Relaxed structures: Sb(0001) on MgF2(100) (rutile structure)

The metal film is strained to fit the substrate, and the learned potential PET-MAD placed it. DFT then relaxed the substrate's upper half and the film's two nearest planes, with the rest of the film rigid.

The interface (64 F, 32 Mg and 42 Sb atoms), relaxed in r2SCAN+rVV10:
138
Lattice="-4.6043 6.0764 0 -13.8128 -6.0764 0 0 0 32.3009" pbc="T T F"
F -12.186 -3.041 5.5
F -7.581 -3.041 5.5
F -16.79 -0.003 5.5
F -12.186 -0.003 5.5
F -7.582 -0.003 5.5
F -2.977 -0.003 5.5
F -7.582 3.035 5.5
F -2.977 3.035 5.5
Mg -11.575 -4.56 6.459
Mg -16.179 -1.522 6.459
Mg -11.575 -1.522 6.459
Mg -6.971 -1.522 6.459
Mg -11.575 1.516 6.459
Mg -6.971 1.516 6.459
Mg -2.367 1.516 6.459
Mg -6.971 4.554 6.459
F -15.111 -3.04 7.314
F -10.507 -3.04 7.314
F -15.111 -0.002 7.314
F -10.507 -0.002 7.314
F -5.902 -0.002 7.314
F -1.298 -0.002 7.314
F -10.507 3.036 7.314
F -5.902 3.036 7.314
F -12.87 -4.559 7.907
F -12.87 -1.52 7.907
F -8.266 -1.52 7.907
F -3.661 -1.52 7.907
F -12.87 1.518 7.907
F -8.266 1.518 7.907
F -3.661 1.518 7.907
F -3.661 4.556 7.907
Mg -13.811 -3.039 8.783
Mg -9.207 -3.039 8.783
Mg -13.811 -0.001 8.783
Mg -9.207 -0.001 8.783
Mg -4.603 -0.001 8.783
Mg -9.207 3.037 8.783
Mg -4.603 3.037 8.783
Mg -4.603 6.076 8.783
F -14.721 -4.557 9.692
F -14.721 -1.519 9.692
F -10.117 -1.519 9.692
F -5.513 -1.519 9.692
F -14.721 1.519 9.692
F -10.117 1.519 9.692
F -5.513 1.519 9.692
F -5.513 4.557 9.692
F -12.429 -3.042 10.212
F -7.821 -3.04 10.212
F -17.035 -0.005 10.215
F -12.428 -0.004 10.212
F -7.827 -0.006 10.213
F -3.224 0.001 10.212
F -7.831 3.033 10.21
F -3.224 3.037 10.218
Mg -11.501 -4.561 11.112
Mg -16.104 -1.522 11.115
Mg -11.499 -1.525 11.108
Mg -6.892 -1.525 11.113
Mg -11.493 1.517 11.109
Mg -6.903 1.511 11.11
Mg -2.296 1.516 11.111
Mg -6.905 4.555 11.107
F -5.941 3.033 11.939
F -15.147 -3.046 11.97
F -10.539 -3.045 11.967
F -15.142 -0.004 11.963
F -10.541 -0.008 11.965
F -5.938 -0.008 11.967
F -1.336 -0.001 11.958
F -10.538 3.035 11.98
F -12.787 -4.567 12.599
F -12.779 -1.533 12.597
F -8.18 -1.523 12.599
F -3.587 -1.525 12.594
F -12.779 1.514 12.583
F -8.185 1.51 12.603
F -3.575 1.512 12.611
F -3.573 4.549 12.61
Mg -13.87 -3.05 13.442
Mg -9.251 -3.045 13.432
Mg -13.85 -0.009 13.423
Mg -9.27 -0.012 13.441
Mg -4.666 -0.01 13.448
Mg -0.067 -0.012 13.433
Mg -4.682 3.025 13.412
Mg -9.256 3.027 13.461
F -5.37 1.518 14.338
F -5.372 4.537 14.321
F -14.498 -4.572 14.394
F -14.517 -1.518 14.363
F -9.907 -1.536 14.383
F -5.273 -1.528 14.415
F -14.479 1.507 14.374
F -9.924 1.5 14.383
Sb -7.533 -1.836 17.459
Sb -11.492 -0.104 17.496
Sb -4.178 0.775 17.539
Sb -8.149 2.533 17.479
Sb -10.852 -4.443 17.577
Sb -14.745 -2.714 17.601
Sb -4.85 5.139 17.607
Sb -9.954 -2.094 19.032
Sb -6.664 0.486 18.991
Sb -10.608 2.237 18.982
Sb -13.899 -0.364 19.085
Sb -3.374 3.09 19.115
Sb -7.318 4.822 19.074
Sb -13.246 -4.704 19.163
Sb -12.463 -2.338 21.463
Sb -5.228 -1.47 21.463
Sb -16.41 -0.602 21.463
Sb -9.174 0.266 21.463
Sb -1.939 1.134 21.463
Sb -13.121 2.002 21.463
Sb -5.886 2.87 21.463
Sb -10.928 -4.363 22.973
Sb -14.875 -2.627 22.973
Sb -7.64 -1.759 22.973
Sb -11.586 -0.023 22.973
Sb -4.351 0.845 22.973
Sb -8.297 2.581 22.973
Sb -5.009 5.185 22.973
Sb -13.34 -4.653 25.244
Sb -10.051 -2.049 25.244
Sb -2.816 -1.181 25.244
Sb -13.998 -0.312 25.244
Sb -6.763 0.556 25.244
Sb -10.709 2.292 25.244
Sb -3.474 3.16 25.244
Sb -12.463 -2.338 26.754
Sb -5.228 -1.47 26.754
Sb -16.41 -0.602 26.754
Sb -9.174 0.266 26.754
Sb -1.939 1.134 26.754
Sb -13.121 2.002 26.754
Sb -5.886 2.87 26.754

The strained film alone (42 Sb atoms), relaxed in r2SCAN+rVV10:
42
Lattice="-4.6043 6.0764 0 -13.8128 -6.0764 0 0 0 32.3009" pbc="T T F"
Sb -7.533 -1.836 17.459
Sb -11.492 -0.104 17.496
Sb -4.178 0.775 17.539
Sb -8.149 2.533 17.479
Sb -10.852 -4.443 17.577
Sb -14.745 -2.714 17.601
Sb -4.85 5.139 17.607
Sb -9.954 -2.094 19.032
Sb -6.664 0.486 18.991
Sb -10.608 2.237 18.982
Sb -13.899 -0.364 19.085
Sb -3.374 3.09 19.115
Sb -7.318 4.822 19.074
Sb -13.246 -4.704 19.163
Sb -12.463 -2.338 21.463
Sb -5.228 -1.47 21.463
Sb -16.41 -0.602 21.463
Sb -9.174 0.266 21.463
Sb -1.939 1.134 21.463
Sb -13.121 2.002 21.463
Sb -5.886 2.87 21.463
Sb -10.928 -4.363 22.973
Sb -14.875 -2.627 22.973
Sb -7.64 -1.759 22.973
Sb -11.586 -0.023 22.973
Sb -4.351 0.845 22.973
Sb -8.297 2.581 22.973
Sb -5.009 5.185 22.973
Sb -13.34 -4.653 25.244
Sb -10.051 -2.049 25.244
Sb -2.816 -1.181 25.244
Sb -13.998 -0.312 25.244
Sb -6.763 0.556 25.244
Sb -10.709 2.292 25.244
Sb -3.474 3.16 25.244
Sb -12.463 -2.338 26.754
Sb -5.228 -1.47 26.754
Sb -16.41 -0.602 26.754
Sb -9.174 0.266 26.754
Sb -1.939 1.134 26.754
Sb -13.121 2.002 26.754
Sb -5.886 2.87 26.754

The substrate's slab alone (64 F and 32 Mg atoms), relaxed in r2SCAN+rVV10:
96
Lattice="-4.6043 6.0764 0 -13.8128 -6.0764 0 0 0 32.3009" pbc="T T F"
F -12.186 -3.041 5.5
F -7.581 -3.041 5.5
F -16.79 -0.003 5.5
F -12.186 -0.003 5.5
F -7.582 -0.003 5.5
F -2.977 -0.003 5.5
F -7.582 3.035 5.5
F -2.977 3.035 5.5
Mg -11.575 -4.56 6.459
Mg -16.179 -1.522 6.459
Mg -11.575 -1.522 6.459
Mg -6.971 -1.522 6.459
Mg -11.575 1.516 6.459
Mg -6.971 1.516 6.459
Mg -2.367 1.516 6.459
Mg -6.971 4.554 6.459
F -15.111 -3.04 7.313
F -10.507 -3.04 7.313
F -15.111 -0.002 7.313
F -10.507 -0.002 7.313
F -5.902 -0.002 7.313
F -1.298 -0.002 7.313
F -10.507 3.036 7.313
F -5.902 3.036 7.313
F -12.87 -4.559 7.907
F -12.87 -1.52 7.907
F -8.266 -1.52 7.907
F -3.661 -1.52 7.907
F -12.87 1.518 7.907
F -8.266 1.518 7.907
F -3.661 1.518 7.907
F -3.661 4.556 7.907
Mg -13.811 -3.039 8.783
Mg -9.207 -3.039 8.783
Mg -13.811 -0.001 8.783
Mg -9.207 -0.001 8.783
Mg -4.603 -0.001 8.783
Mg -9.207 3.037 8.783
Mg -4.603 3.037 8.783
Mg -4.603 6.076 8.783
F -14.721 -4.557 9.692
F -14.721 -1.519 9.692
F -10.117 -1.519 9.692
F -5.513 -1.519 9.692
F -14.721 1.519 9.692
F -10.117 1.519 9.692
F -5.513 1.519 9.692
F -5.513 4.557 9.692
F -12.419 -3.038 10.178
F -7.815 -3.038 10.178
F -17.023 0 10.178
F -12.419 0 10.178
F -7.815 0 10.178
F -3.211 0 10.178
F -7.815 3.038 10.178
F -3.211 3.038 10.178
Mg -11.509 -4.558 11.086
Mg -16.114 -1.52 11.086
Mg -11.509 -1.52 11.086
Mg -6.905 -1.52 11.086
Mg -11.509 1.518 11.086
Mg -6.905 1.518 11.086
Mg -2.301 1.518 11.086
Mg -6.905 4.556 11.086
F -15.172 -3.04 11.963
F -10.568 -3.04 11.963
F -15.172 -0.001 11.963
F -10.568 -0.001 11.963
F -5.964 -0.002 11.963
F -1.36 -0.001 11.963
F -10.568 3.037 11.963
F -5.964 3.037 11.963
F -12.809 -4.56 12.554
F -12.809 -1.522 12.554
F -8.205 -1.522 12.554
F -3.601 -1.522 12.554
F -12.809 1.517 12.554
F -8.205 1.517 12.554
F -3.601 1.517 12.554
F -3.601 4.555 12.554
Mg -13.877 -3.042 13.409
Mg -9.273 -3.042 13.409
Mg -13.877 -0.004 13.409
Mg -9.273 -0.004 13.409
Mg -4.669 -0.004 13.409
Mg -0.064 -0.004 13.409
Mg -9.273 3.034 13.409
Mg -4.669 3.034 13.409
F -14.484 -4.561 14.371
F -14.484 -1.523 14.371
F -9.88 -1.523 14.371
F -5.275 -1.523 14.371
F -14.484 1.515 14.371
F -9.88 1.515 14.371
F -5.275 1.515 14.371
F -5.275 4.553 14.371

The strained film alone (42 Sb atoms), relaxed in r2SCAN+rVV10:
42
Lattice="-4.6043 6.0764 0 -13.8128 -6.0764 0 0 0 32.3009" pbc="T T F"
Sb -10.75 -4.432 16.456
Sb -14.696 -2.696 16.456
Sb -7.461 -1.828 16.456
Sb -11.407 -0.092 16.456
Sb -4.172 0.776 16.456
Sb -8.119 2.512 16.456
Sb -4.83 5.116 16.456
Sb -13.19 -4.711 17.98
Sb -9.901 -2.107 17.98
Sb -13.847 -0.371 17.98
Sb -6.612 0.497 17.98
Sb -10.559 2.233 17.98
Sb -3.323 3.101 17.98
Sb -7.27 4.837 17.98
Sb -12.406 -2.341 20.341
Sb -5.17 -1.473 20.341
Sb -16.352 -0.604 20.341
Sb -9.117 0.264 20.341
Sb -1.882 1.132 20.341
Sb -13.063 2 20.341
Sb -5.828 2.868 20.341
Sb -10.871 -4.366 21.851
Sb -14.817 -2.63 21.851
Sb -7.582 -1.762 21.851
Sb -11.529 -0.026 21.851
Sb -4.293 0.842 21.851
Sb -8.24 2.578 21.851
Sb -4.951 5.183 21.851
Sb -13.283 -4.655 24.122
Sb -9.994 -2.051 24.122
Sb -2.759 -1.183 24.122
Sb -13.94 -0.315 24.122
Sb -6.705 0.553 24.122
Sb -10.652 2.289 24.122
Sb -3.416 3.157 24.122
Sb -12.406 -2.341 25.632
Sb -5.17 -1.473 25.632
Sb -16.352 -0.604 25.632
Sb -9.117 0.264 25.632
Sb -1.882 1.132 25.632
Sb -13.063 2 25.632
Sb -5.828 2.868 25.632
